Relaxed surfaces of YNb4Se8 (P63/mmc)

Miller indices refer to the conventional cell with roughly a = 7.0 Å, c = 14.0 Å. A slab's termination, or an adsorbate's site, needn't be the most stable one. Unless it was free, the lattice is the bulk crystal's, which may come from another functional.

A (0001) slab (16 Nb, 32 Se and 4 Y atoms, net moment 1 μB), relaxed in r2SCAN:
52
Lattice="7.0123 0 0 0 12.1457 0 0 0 29.5479" pbc="T T F"
Y 0 0.036 8.009
Se 3.506 2.029 9.46
Se 0 8.077 9.522
Se 1.818 11.07 9.546
Se 5.194 11.07 9.546
Se 0 2.145 9.561
Se 1.759 5.073 9.583
Se 5.253 5.073 9.583
Se 3.506 8.053 9.578
Nb 0 0.004 11.191
Nb 3.506 0.095 11.199
Nb 1.875 3.022 11.201
Nb 5.137 3.022 11.201
Nb 0 6.13 11.217
Nb 3.506 6.06 11.231
Nb 1.717 9.038 11.218
Nb 5.296 9.038 11.218
Se 0 2.079 12.812
Se 1.788 11.114 12.829
Se 5.224 11.114 12.829
Se 3.506 2.01 12.93
Se 1.722 5.033 12.875
Se 5.29 5.033 12.875
Se 0 8.093 12.914
Se 3.506 8.119 12.89
Y 0 0.023 14.735
Y 3.506 6.05 14.813
Se 0 4.063 16.618
Se 3.506 10.125 16.634
Se 1.784 1.04 16.673
Se 5.228 1.04 16.673
Se 3.506 3.994 16.736
Se 1.718 7.105 16.719
Se 5.294 7.105 16.719
Se 0 10.099 16.658
Nb 0 0.013 18.317
Nb 1.631 3.051 18.347
Nb 5.381 3.051 18.347
Nb 0 5.978 18.348
Nb 1.79 9.181 18.33
Nb 5.223 9.181 18.33
Nb 3.506 12.088 18.331
Nb 3.506 6.069 18.357
Se 1.747 1 19.965
Se 5.265 1 19.965
Se 3.506 3.928 19.987
Se 1.688 7.149 20.001
Se 5.324 7.149 20.001
Se 3.506 10.142 20.026
Se 0 10.166 19.97
Se 0 4.044 20.088
Y 3.506 6.037 21.539

A (0001) slab with H added as an adsorbate (1 H, 16 Nb, 32 Se and 4 Y atoms, net moment 1.3 μB), relaxed in r2SCAN with the first 27 atoms held:
53
Lattice="7.0123 0 0 0 12.1457 0 0 0 29.5479" pbc="T T F"
Y 0 0.036 6.759
Se 3.506 2.029 8.21
Se 0 2.145 8.311
Se 1.759 5.073 8.333
Se 5.253 5.073 8.333
Se 0 8.077 8.272
Se 3.506 8.053 8.328
Se 1.818 11.07 8.296
Se 5.194 11.07 8.296
Nb 0 0.004 9.941
Nb 3.506 0.095 9.949
Nb 1.875 3.022 9.951
Nb 5.137 3.022 9.951
Nb 0 6.13 9.967
Nb 3.506 6.06 9.981
Nb 1.717 9.038 9.968
Nb 5.296 9.038 9.968
Se 0 2.079 11.562
Se 1.722 5.033 11.625
Se 5.29 5.033 11.625
Se 3.506 8.119 11.64
Se 1.788 11.114 11.579
Se 5.224 11.114 11.579
Se 3.506 2.01 11.68
Se 0 8.093 11.664
Y 0 0.023 13.485
Y 3.506 6.05 13.563
Se 1.783 1.041 15.427
Se 5.229 1.041 15.427
Se 0 4.055 15.367
Se 0 10.104 15.42
Se 3.506 10.127 15.37
Se 3.506 3.996 15.48
Se 1.715 7.105 15.463
Se 5.298 7.105 15.463
Nb 0 0.017 17.073
Nb 1.635 3.065 17.097
Nb 5.377 3.065 17.097
Nb 0 5.964 17.096
Nb 3.506 6.074 17.088
Nb 1.815 9.183 17.079
Nb 5.197 9.183 17.079
Nb 3.506 12.074 17.081
Se 1.755 1.011 18.708
Se 5.257 1.011 18.708
Se 3.506 3.988 18.735
Se 1.718 7.117 18.736
Se 5.294 7.117 18.736
Se 0 10.147 18.704
Se 0 4.04 18.829
Se 3.506 10.142 18.783
Y 3.506 6.054 20.544
H 3.506 5.994 22.528
